Relaxed structures from a DFT study of these cases:
- the Σ11 (113)[1-10] symmetric tilt grain boundary in fcc Cu; pulled along its normal at 0 K with the lateral lattice held, 22-site bicrystal 2.5 Å across at its narrowest with boundaries 12 Å apart
- a perfect crystal of fcc Cu; pulled normal to (113) at 0 K with the lateral lattice held and no shear, in its smallest cell

They can include metastable forms, forms that only their symmetry keeps from distorting, and reference structures, such as a clean host or a free molecule. Many lattices were held, and may come from another functional. Learned potentials proposed many of the starting structures, and made any amorphous part.

A periodic cell (22 Cu atoms), relaxed in r2SCAN with the lattice held, which leaves a tensile stress of 0.4 GPa along z:
22
Lattice="2.5334 0 0 1.2667 4.2012 0 0 0 24.0537" pbc="T T T"
Cu 3.165 2.122 0.005
Cu 1.897 0.2 1.202
Cu 1.898 2.479 2.213
Cu 0.63 0.571 3.339
Cu 3.163 2.856 4.388
Cu 1.898 0.952 5.489
Cu 1.899 3.242 6.548
Cu 0.633 1.339 7.649
Cu 3.167 3.625 8.697
Cu 1.9 1.718 9.824
Cu 1.9 3.998 10.834
Cu 0.635 2.078 12.032
Cu 1.903 4 13.228
Cu 1.904 1.721 14.24
Cu 3.17 3.63 15.366
Cu 0.635 1.345 16.415
Cu 1.902 3.249 17.516
Cu 1.9 0.959 18.576
Cu 3.166 2.861 19.676
Cu 0.632 0.575 20.724
Cu 1.897 2.482 21.851
Cu 1.897 0.202 22.861

A periodic cell (22 Cu atoms), relaxed in r2SCAN with the lattice held, which leaves a tensile stress of 6.4 GPa along z:
22
Lattice="2.5334 0 0 1.2667 4.2012 0 0 0 24.7754" pbc="T T T"
Cu 3.16 2.19 0.008
Cu 1.895 0.265 1.232
Cu 1.894 2.534 2.284
Cu 0.629 0.607 3.436
Cu 3.163 2.878 4.525
Cu 1.896 0.957 5.653
Cu 1.897 3.233 6.752
Cu 0.631 1.311 7.879
Cu 3.165 3.583 8.968
Cu 1.899 1.655 10.12
Cu 1.899 3.924 11.172
Cu 0.632 1.999 12.396
Cu 1.897 3.924 13.619
Cu 1.898 1.656 14.671
Cu 3.163 3.582 15.823
Cu 0.63 1.311 16.912
Cu 1.896 3.233 18.04
Cu 1.895 0.957 19.138
Cu 3.161 2.878 20.266
Cu 0.626 0.607 21.355
Cu 1.892 2.534 22.508
Cu 1.892 0.266 23.559

A periodic cell (22 Cu atoms), relaxed in r2SCAN with the lattice held, which leaves a tensile stress of 11.1 GPa along z:
22
Lattice="2.5334 0 0 1.2667 4.2012 0 0 0 25.497" pbc="T T T"
Cu 3.165 2.243 0.008
Cu 1.891 0.317 1.26
Cu 1.895 2.577 2.351
Cu 0.626 0.638 3.529
Cu 3.162 2.9 4.658
Cu 1.895 0.966 5.813
Cu 1.895 3.233 6.95
Cu 0.627 1.299 8.105
Cu 3.16 3.56 9.235
Cu 1.895 1.621 10.413
Cu 1.892 3.881 11.503
Cu 0.631 1.955 12.757
Cu 1.901 3.882 14.009
Cu 1.9 1.621 15.1
Cu 3.168 3.56 16.278
Cu 0.633 1.299 17.407
Cu 1.9 3.233 18.561
Cu 1.9 0.966 19.699
Cu 3.167 2.9 20.854
Cu 0.633 0.638 21.983
Cu 1.9 2.577 23.161
Cu 1.901 0.317 24.252

A periodic cell (22 Cu atoms), relaxed in r2SCAN with the lattice held, which leaves a tensile stress of 15.2 GPa along z:
22
Lattice="2.5334 0 0 1.2667 4.2012 0 0 0 26.2186" pbc="T T T"
Cu 3.176 2.279 0.009
Cu 1.901 0.354 1.291
Cu 1.901 2.609 2.422
Cu 0.632 0.662 3.626
Cu 3.163 2.916 4.795
Cu 1.893 0.973 5.976
Cu 1.891 3.232 7.151
Cu 0.622 1.289 8.332
Cu 3.153 3.543 9.501
Cu 1.885 1.595 10.705
Cu 1.884 3.85 11.834
Cu 0.621 1.923 13.117
Cu 1.897 3.845 14.4
Cu 1.898 1.589 15.53
Cu 3.169 3.536 16.733
Cu 0.637 1.282 17.901
Cu 1.907 3.225 19.083
Cu 1.907 0.966 20.258
Cu 3.177 2.91 21.44
Cu 0.646 0.658 22.608
Cu 1.912 2.607 23.813
Cu 1.913 0.353 24.943

A periodic cell (22 Cu atoms), relaxed in r2SCAN with the lattice held, which leaves a tensile stress of 18.5 GPa along z:
22
Lattice="2.5334 0 0 1.2667 4.2012 0 0 0 26.9402" pbc="T T T"
Cu 3.17 2.292 0.006
Cu 1.901 0.371 1.322
Cu 1.9 2.624 2.488
Cu 0.631 0.672 3.719
Cu 3.163 2.922 4.924
Cu 1.894 0.975 6.135
Cu 1.892 3.23 7.345
Cu 0.624 1.283 8.556
Cu 3.156 3.532 9.761
Cu 1.888 1.579 10.992
Cu 1.888 3.832 12.16
Cu 0.627 1.909 13.476
Cu 1.901 3.83 14.791
Cu 1.901 1.577 15.959
Cu 3.169 3.529 17.19
Cu 0.636 1.279 18.395
Cu 1.904 3.227 19.606
Cu 1.904 0.971 20.817
Cu 3.171 2.919 22.027
Cu 0.637 0.669 23.233
Cu 1.904 2.622 24.464
Cu 1.902 0.37 25.631

A periodic cell (22 Cu atoms), relaxed in r2SCAN with the lattice held, which leaves a tensile stress of 20.7 GPa along z:
22
Lattice="2.5334 0 0 1.2667 4.2012 0 0 0 27.6618" pbc="T T T"
Cu 3.166 2.282 0.001
Cu 1.895 0.371 1.349
Cu 1.894 2.625 2.554
Cu 0.627 0.67 3.81
Cu 3.159 2.918 5.052
Cu 1.892 0.968 6.294
Cu 1.891 3.222 7.539
Cu 0.623 1.272 8.78
Cu 3.158 3.52 10.023
Cu 1.89 1.564 11.278
Cu 1.893 3.818 12.482
Cu 0.628 1.908 13.831
Cu 1.9 3.819 15.18
Cu 1.9 1.566 16.384
Cu 3.168 3.521 17.641
Cu 0.634 1.274 18.883
Cu 1.903 3.223 20.123
Cu 1.901 0.969 21.369
Cu 3.169 2.918 22.61
Cu 0.634 0.671 23.852
Cu 1.9 2.626 25.109
Cu 1.899 0.371 26.314

A periodic cell (22 Cu atoms), relaxed in r2SCAN with the lattice held, which leaves a tensile stress of 22.1 GPa along z:
22
Lattice="2.5334 0 0 1.2667 4.2012 0 0 0 28.3834" pbc="T T T"
Cu 1.896 0.37 1.396
Cu 1.898 2.629 2.643
Cu 0.629 0.673 3.92
Cu 3.164 2.921 5.198
Cu 1.895 0.972 6.469
Cu 1.896 3.225 7.74
Cu 0.63 1.276 9.005
Cu 3.165 3.524 10.282
Cu 1.9 1.566 11.563
Cu 1.9 3.822 12.805
Cu 0.632 1.926 14.191
Cu 1.9 3.814 15.588
Cu 1.899 1.556 16.832
Cu 3.167 3.512 18.11
Cu 0.632 1.263 19.387
Cu 1.901 3.212 20.656
Cu 1.9 0.959 21.926
Cu 3.168 2.909 23.193
Cu 0.632 0.662 24.469
Cu 1.899 2.618 25.75
Cu 1.899 0.361 26.99
Cu 3.166 2.257 28.373

A periodic cell (22 Cu atoms), relaxed in r2SCAN with the lattice held, which leaves a tensile stress of 23.0 GPa along z:
22
Lattice="2.5334 0 0 1.2667 4.2012 0 0 0 29.105" pbc="T T T"
Cu 1.892 0.372 1.484
Cu 1.887 2.633 2.761
Cu 0.62 0.674 4.046
Cu 3.151 2.919 5.347
Cu 1.881 0.969 6.638
Cu 1.885 3.222 7.928
Cu 0.619 1.272 9.218
Cu 3.154 3.517 10.518
Cu 1.889 1.557 11.8
Cu 1.892 3.819 13.078
Cu 0.628 1.985 14.552
Cu 1.901 3.817 16.029
Cu 1.905 1.557 17.303
Cu 3.174 3.517 18.588
Cu 0.643 1.271 19.894
Cu 1.912 3.221 21.184
Cu 1.91 0.969 22.469
Cu 3.176 2.919 23.76
Cu 0.64 0.672 25.066
Cu 1.905 2.631 26.352
Cu 1.902 0.369 27.625
Cu 3.166 2.199 29.102

A periodic cell (22 Cu atoms), relaxed in PBEsol with the lattice held, which leaves a tensile stress of 0.3 GPa along z:
22
Lattice="2.5238 0 0 1.2619 4.1853 0 0 0 23.9625" pbc="T T T"
Cu 1.882 0.198 1.186
Cu 1.884 2.469 2.194
Cu 0.622 0.569 3.315
Cu 3.148 2.847 4.361
Cu 1.886 0.949 5.457
Cu 1.888 3.23 6.512
Cu 0.626 1.334 7.608
Cu 3.152 3.611 8.654
Cu 1.889 1.711 9.775
Cu 1.892 3.982 10.783
Cu 0.624 2.067 11.975
Cu 1.885 3.982 13.168
Cu 1.886 1.712 14.175
Cu 3.148 3.611 15.297
Cu 0.624 1.335 16.342
Cu 1.886 3.232 17.438
Cu 1.885 0.951 18.494
Cu 3.148 2.847 19.59
Cu 0.623 0.57 20.635
Cu 1.886 2.47 21.756
Cu 1.886 0.199 22.764
Cu 3.148 2.113 23.957

A periodic cell (22 Cu atoms), relaxed in PBEsol with the lattice held, which leaves a tensile stress of 6.6 GPa along z:
22
Lattice="2.5238 0 0 1.2619 4.1853 0 0 0 24.6814" pbc="T T T"
Cu 1.868 0.265 1.212
Cu 1.872 2.526 2.26
Cu 0.608 0.608 3.407
Cu 3.134 2.872 4.492
Cu 1.872 0.959 5.616
Cu 1.873 3.226 6.71
Cu 0.611 1.313 7.833
Cu 3.136 3.577 8.918
Cu 1.875 1.66 10.066
Cu 1.873 3.92 11.114
Cu 0.616 2.001 12.333
Cu 1.884 3.919 13.553
Cu 1.883 1.658 14.601
Cu 3.145 3.576 15.748
Cu 0.621 1.312 16.833
Cu 1.881 3.225 17.956
Cu 1.881 0.957 19.051
Cu 3.142 2.871 20.174
Cu 0.618 0.607 21.26
Cu 1.879 2.526 22.407
Cu 1.88 0.265 23.454
Cu 3.14 2.183 24.674

A periodic cell (22 Cu atoms), relaxed in PBEsol with the lattice held, which leaves a tensile stress of 11.5 GPa along z:
22
Lattice="2.5238 0 0 1.2619 4.1853 0 0 0 25.4003" pbc="T T T"
Cu 1.877 0.31 1.242
Cu 1.877 2.564 2.329
Cu 0.615 0.634 3.502
Cu 3.14 2.889 4.628
Cu 1.876 0.964 5.778
Cu 1.877 3.223 6.911
Cu 0.615 1.298 8.061
Cu 3.138 3.553 9.186
Cu 1.877 1.623 10.359
Cu 1.876 3.877 11.446
Cu 0.618 1.957 12.695
Cu 1.879 3.877 13.943
Cu 1.879 1.623 15.029
Cu 3.14 3.553 16.202
Cu 0.616 1.297 17.328
Cu 1.878 3.222 18.477
Cu 1.877 0.963 19.611
Cu 3.139 2.888 20.761
Cu 0.614 0.633 21.887
Cu 1.877 2.563 23.059
Cu 1.873 0.31 24.146
Cu 3.14 2.23 25.394

A periodic cell (22 Cu atoms), relaxed in PBEsol with the lattice held, which leaves a tensile stress of 15.7 GPa along z:
22
Lattice="2.5238 0 0 1.2619 4.1853 0 0 0 26.1191" pbc="T T T"
Cu 1.868 0.336 1.268
Cu 1.87 2.585 2.395
Cu 0.608 0.648 3.593
Cu 3.133 2.896 4.759
Cu 1.871 0.964 5.935
Cu 1.872 3.217 7.106
Cu 0.61 1.285 8.284
Cu 3.135 3.533 9.448
Cu 1.873 1.596 10.647
Cu 1.874 3.844 11.773
Cu 0.611 1.923 13.052
Cu 1.866 3.843 14.328
Cu 1.869 1.595 15.456
Cu 3.132 3.532 16.653
Cu 0.61 1.284 17.817
Cu 1.874 3.217 18.995
Cu 1.876 0.964 20.165
Cu 3.139 2.896 21.343
Cu 0.617 0.648 22.508
Cu 1.879 2.585 23.706
Cu 1.883 0.337 24.832
Cu 3.137 2.256 26.11

A periodic cell (22 Cu atoms), relaxed in PBEsol with the lattice held, which leaves a tensile stress of 19.0 GPa along z:
22
Lattice="2.5238 0 0 1.2619 4.1853 0 0 0 26.838" pbc="T T T"
Cu 1.88 0.356 1.295
Cu 1.878 2.603 2.459
Cu 0.616 0.661 3.683
Cu 3.137 2.906 4.885
Cu 1.874 0.968 6.091
Cu 1.872 3.217 7.298
Cu 0.609 1.28 8.503
Cu 3.131 3.524 9.706
Cu 1.868 1.581 10.93
Cu 1.867 3.827 12.095
Cu 0.608 1.912 13.405
Cu 1.871 3.827 14.713
Cu 1.871 1.58 15.878
Cu 3.134 3.523 17.103
Cu 0.611 1.279 18.304
Cu 1.874 3.215 19.511
Cu 1.875 0.966 20.717
Cu 3.137 2.903 21.924
Cu 0.614 0.659 23.126
Cu 1.876 2.601 24.351
Cu 1.875 0.355 25.516
Cu 3.139 2.272 26.821

A periodic cell (22 Cu atoms), relaxed in PBEsol with the lattice held, which leaves a tensile stress of 21.3 GPa along z:
22
Lattice="2.5238 0 0 1.2619 4.1853 0 0 0 27.5569" pbc="T T T"
Cu 1.881 0.359 1.318
Cu 1.88 2.607 2.523
Cu 0.618 0.662 3.773
Cu 3.14 2.905 5.012
Cu 1.877 0.964 6.248
Cu 1.876 3.211 7.487
Cu 0.612 1.271 8.724
Cu 3.135 3.514 9.962
Cu 1.871 1.57 11.214
Cu 1.87 3.818 12.417
Cu 0.611 1.909 13.755
Cu 1.878 3.816 15.099
Cu 1.877 1.569 16.302
Cu 3.139 3.514 17.551
Cu 0.616 1.271 18.79
Cu 1.879 3.211 20.026
Cu 1.879 0.964 21.266
Cu 3.142 2.904 22.502
Cu 0.619 0.662 23.74
Cu 1.882 2.606 24.991
Cu 1.882 0.36 26.194
Cu 3.144 2.267 27.538

A periodic cell (22 Cu atoms), relaxed in PBEsol with the lattice held, which leaves a tensile stress of 22.8 GPa along z:
22
Lattice="2.5238 0 0 1.2619 4.1853 0 0 0 28.2758" pbc="T T T"
Cu 1.877 0.356 1.36
Cu 1.877 2.605 2.599
Cu 0.614 0.659 3.878
Cu 3.137 2.901 5.15
Cu 1.875 0.961 6.416
Cu 1.874 3.207 7.687
Cu 0.612 1.266 8.952
Cu 3.133 3.509 10.225
Cu 1.872 1.564 11.501
Cu 1.871 3.813 12.742
Cu 0.608 1.918 14.116
Cu 1.871 3.812 15.494
Cu 1.871 1.563 16.738
Cu 3.134 3.509 18.013
Cu 0.611 1.267 19.287
Cu 1.872 3.207 20.555
Cu 1.875 0.961 21.822
Cu 3.136 2.901 23.089
Cu 0.614 0.66 24.364
Cu 1.876 2.605 25.64
Cu 1.876 0.356 26.882
Cu 3.14 2.25 28.257

A periodic cell (22 Cu atoms), relaxed in PBEsol with the lattice held, which leaves a tensile stress of 24.0 GPa along z:
22
Lattice="2.5238 0 0 1.2619 4.1853 0 0 0 28.9947" pbc="T T T"
Cu 1.873 0.358 1.403
Cu 1.874 2.611 2.683
Cu 0.613 0.665 3.979
Cu 3.135 2.907 5.285
Cu 1.872 0.966 6.583
Cu 1.871 3.212 7.878
Cu 0.61 1.271 9.171
Cu 3.133 3.514 10.48
Cu 1.87 1.568 11.78
Cu 1.868 3.821 13.052
Cu 0.606 1.944 14.46
Cu 1.87 3.81 15.899
Cu 1.867 1.556 17.186
Cu 3.132 3.503 18.476
Cu 0.605 1.262 19.784
Cu 1.872 3.202 21.081
Cu 1.869 0.957 22.376
Cu 3.132 2.899 23.671
Cu 0.611 0.658 24.977
Cu 1.873 2.605 26.277
Cu 1.871 0.352 27.551
Cu 3.138 2.227 28.967

A periodic cell (22 Cu atoms), relaxed in PBEsol with the lattice held, which leaves a tensile stress of 24.4 GPa along z:
22
Lattice="2.5238 0 0 1.2619 4.1853 0 0 0 29.3541" pbc="T T T"
Cu 1.88 0.347 1.448
Cu 1.878 2.606 2.751
Cu 0.613 0.657 4.047
Cu 3.135 2.898 5.36
Cu 1.872 0.958 6.662
Cu 1.871 3.205 7.967
Cu 0.608 1.266 9.27
Cu 3.13 3.506 10.587
Cu 1.867 1.561 11.886
Cu 1.866 3.818 13.179
Cu 0.601 1.971 14.634
Cu 1.867 3.806 16.123
Cu 1.869 1.552 17.424
Cu 3.133 3.499 18.717
Cu 0.611 1.261 20.034
Cu 1.874 3.2 21.341
Cu 1.875 0.955 22.642
Cu 3.139 2.895 23.949
Cu 0.616 0.654 25.261
Cu 1.878 2.601 26.558
Cu 1.879 0.346 27.859
Cu 3.144 2.187 29.331

A periodic cell (22 Cu atoms), relaxed in RPBE with the lattice held, which leaves a tensile stress of 0.3 GPa along z:
22
Lattice="2.6022 0 0 1.3011 4.3153 0 0 0 24.7067" pbc="T T T"
Cu 3.244 2.169 0.001
Cu 1.939 0.202 1.233
Cu 1.939 2.546 2.269
Cu 0.638 0.588 3.426
Cu 3.24 2.938 4.503
Cu 1.94 0.983 5.633
Cu 1.939 3.336 6.722
Cu 0.64 1.381 7.852
Cu 3.241 3.729 8.93
Cu 1.942 1.77 10.086
Cu 1.937 4.113 11.123
Cu 3.248 2.143 12.354
Cu 1.958 4.11 13.587
Cu 1.954 1.767 14.623
Cu 3.257 3.724 15.78
Cu 0.653 1.376 16.857
Cu 1.953 3.33 17.987
Cu 1.952 0.977 19.076
Cu 3.252 2.932 20.206
Cu 0.649 0.584 21.283
Cu 1.948 2.542 22.44
Cu 1.951 0.2 23.476

A periodic cell (22 Cu atoms), relaxed in RPBE with the lattice held, which leaves a tensile stress of 4.8 GPa along z:
22
Lattice="2.6022 0 0 1.3011 4.3153 0 0 0 25.4479" pbc="T T T"
Cu 3.244 2.247 0.004
Cu 1.937 0.273 1.262
Cu 1.938 2.604 2.341
Cu 0.636 0.625 3.524
Cu 3.24 2.957 4.643
Cu 1.939 0.984 5.8
Cu 1.939 3.324 6.93
Cu 0.639 1.349 8.086
Cu 3.241 3.682 9.206
Cu 1.942 1.704 10.389
Cu 1.94 4.036 11.467
Cu 0.644 2.063 12.727
Cu 1.952 4.037 13.986
Cu 1.95 1.705 15.065
Cu 3.251 3.685 16.248
Cu 0.648 1.352 17.368
Cu 1.948 3.326 18.526
Cu 1.947 0.987 19.654
Cu 3.248 2.961 20.811
Cu 0.645 0.628 21.931
Cu 1.945 2.607 23.114
Cu 1.946 0.275 24.192

A periodic cell (22 Cu atoms), relaxed in RPBE with the lattice held, which leaves a tensile stress of 8.6 GPa along z:
22
Lattice="2.6022 0 0 1.3011 4.3153 0 0 0 26.1891" pbc="T T T"
Cu 1.951 0.309 1.284
Cu 1.95 2.633 2.404
Cu 0.65 0.643 3.612
Cu 3.251 2.967 4.774
Cu 1.949 0.983 5.958
Cu 1.948 3.313 7.128
Cu 0.646 1.328 8.311
Cu 3.247 3.653 9.473
Cu 1.945 1.663 10.682
Cu 1.946 3.988 11.801
Cu 0.639 2.014 13.09
Cu 1.938 3.989 14.379
Cu 1.94 1.665 15.498
Cu 3.241 3.657 16.707
Cu 0.64 1.332 17.868
Cu 1.942 3.316 19.052
Cu 1.943 0.985 20.221
Cu 3.245 2.969 21.406
Cu 0.644 0.644 22.567
Cu 1.945 2.635 23.776
Cu 1.945 0.311 24.895
Cu 3.25 2.285 26.184

A periodic cell (22 Cu atoms), relaxed in RPBE with the lattice held, which leaves a tensile stress of 11.8 GPa along z:
22
Lattice="2.6022 0 0 1.3011 4.3153 0 0 0 26.9303" pbc="T T T"
Cu 1.946 0.343 1.315
Cu 1.945 2.662 2.475
Cu 0.643 0.664 3.711
Cu 3.244 2.984 4.912
Cu 1.941 0.99 6.124
Cu 1.939 3.312 7.333
Cu 0.636 1.321 8.545
Cu 3.235 3.639 9.746
Cu 1.934 1.64 10.981
Cu 1.931 3.959 12.14
Cu 0.633 1.987 13.461
Cu 1.943 3.96 14.781
Cu 1.942 1.64 15.941
Cu 3.245 3.637 17.176
Cu 0.643 1.32 18.378
Cu 1.946 3.312 19.591
Cu 1.946 0.988 20.798
Cu 3.249 2.981 22.01
Cu 0.647 0.662 23.211
Cu 1.949 2.661 24.446
Cu 1.949 0.341 25.605
Cu 3.25 2.315 26.925

A periodic cell (22 Cu atoms), relaxed in RPBE with the lattice held, which leaves a tensile stress of 14.2 GPa along z:
22
Lattice="2.6022 0 0 1.3011 4.3153 0 0 0 27.6715" pbc="T T T"
Cu 1.953 0.358 1.344
Cu 1.952 2.677 2.545
Cu 0.649 0.674 3.807
Cu 3.249 2.989 5.045
Cu 1.946 0.993 6.288
Cu 1.943 3.314 7.531
Cu 0.639 1.318 8.773
Cu 3.238 3.633 10.012
Cu 1.935 1.631 11.274
Cu 1.933 3.949 12.474
Cu 0.627 1.984 13.831
Cu 1.932 3.952 15.181
Cu 1.934 1.634 16.38
Cu 3.236 3.637 17.644
Cu 0.636 1.322 18.883
Cu 1.939 3.317 20.124
Cu 1.942 0.996 21.367
Cu 3.245 2.992 22.609
Cu 0.646 0.676 23.848
Cu 1.949 2.677 25.111
Cu 1.95 0.358 26.31
Cu 3.255 2.323 27.663

A periodic cell (22 Cu atoms), relaxed in RPBE with the lattice held, which leaves a tensile stress of 15.8 GPa along z:
22
Lattice="2.6022 0 0 1.3011 4.3153 0 0 0 28.4127" pbc="T T T"
Cu 1.942 0.361 1.379
Cu 1.941 2.681 2.621
Cu 0.637 0.678 3.905
Cu 3.238 2.992 5.184
Cu 1.935 0.995 6.456
Cu 1.933 3.316 7.732
Cu 0.63 1.319 9.005
Cu 3.23 3.633 10.281
Cu 1.928 1.63 11.569
Cu 1.926 3.951 12.81
Cu 0.623 1.997 14.203
Cu 1.927 3.952 15.586
Cu 1.929 1.63 16.824
Cu 3.233 3.633 18.113
Cu 0.633 1.318 19.39
Cu 1.938 3.315 20.662
Cu 1.94 0.996 21.939
Cu 3.244 2.992 23.211
Cu 0.645 0.677 24.488
Cu 1.948 2.679 25.777
Cu 1.948 0.359 27.016
Cu 3.249 2.315 28.402

A periodic cell (22 Cu atoms), relaxed in RPBE with the lattice held, which leaves a tensile stress of 17.0 GPa along z:
22
Lattice="2.6022 0 0 1.3011 4.3153 0 0 0 29.1539" pbc="T T T"
Cu 1.954 0.359 1.42
Cu 1.95 2.685 2.697
Cu 0.651 0.683 4.011
Cu 3.248 2.998 5.32
Cu 1.946 1.002 6.624
Cu 1.944 3.322 7.931
Cu 0.637 1.326 9.233
Cu 3.241 3.641 10.544
Cu 1.937 1.636 11.858
Cu 1.936 3.96 13.134
Cu 0.633 2.021 14.556
Cu 1.938 3.956 15.995
Cu 1.936 1.632 17.276
Cu 3.241 3.637 18.585
Cu 0.639 1.323 19.897
Cu 1.942 3.32 21.199
Cu 1.944 1 22.506
Cu 3.248 2.994 23.809
Cu 0.648 0.68 25.12
Cu 1.952 2.684 26.43
Cu 1.952 0.361 27.71
Cu 3.254 2.294 29.149

A periodic cell (22 Cu atoms), relaxed in RPBE with the lattice held, which leaves a tensile stress of 17.4 GPa along z:
22
Lattice="2.6022 0 0 1.3011 4.3153 0 0 0 29.5245" pbc="T T T"
Cu 3.259 2.275 0.007
Cu 1.955 0.357 1.457
Cu 1.953 2.684 2.75
Cu 0.649 0.681 4.073
Cu 3.249 2.994 5.397
Cu 1.946 0.998 6.712
Cu 1.945 3.318 8.03
Cu 0.641 1.322 9.346
Cu 3.241 3.636 10.671
Cu 1.939 1.632 11.992
Cu 1.938 3.958 13.289
Cu 0.634 2.04 14.75
Cu 1.938 3.958 16.211
Cu 1.94 1.632 17.509
Cu 3.244 3.637 18.827
Cu 0.645 1.323 20.156
Cu 1.949 3.321 21.47
Cu 1.951 1.002 22.788
Cu 3.255 2.999 24.106
Cu 0.654 0.687 25.432
Cu 1.956 2.692 26.745
Cu 1.957 0.365 28.051
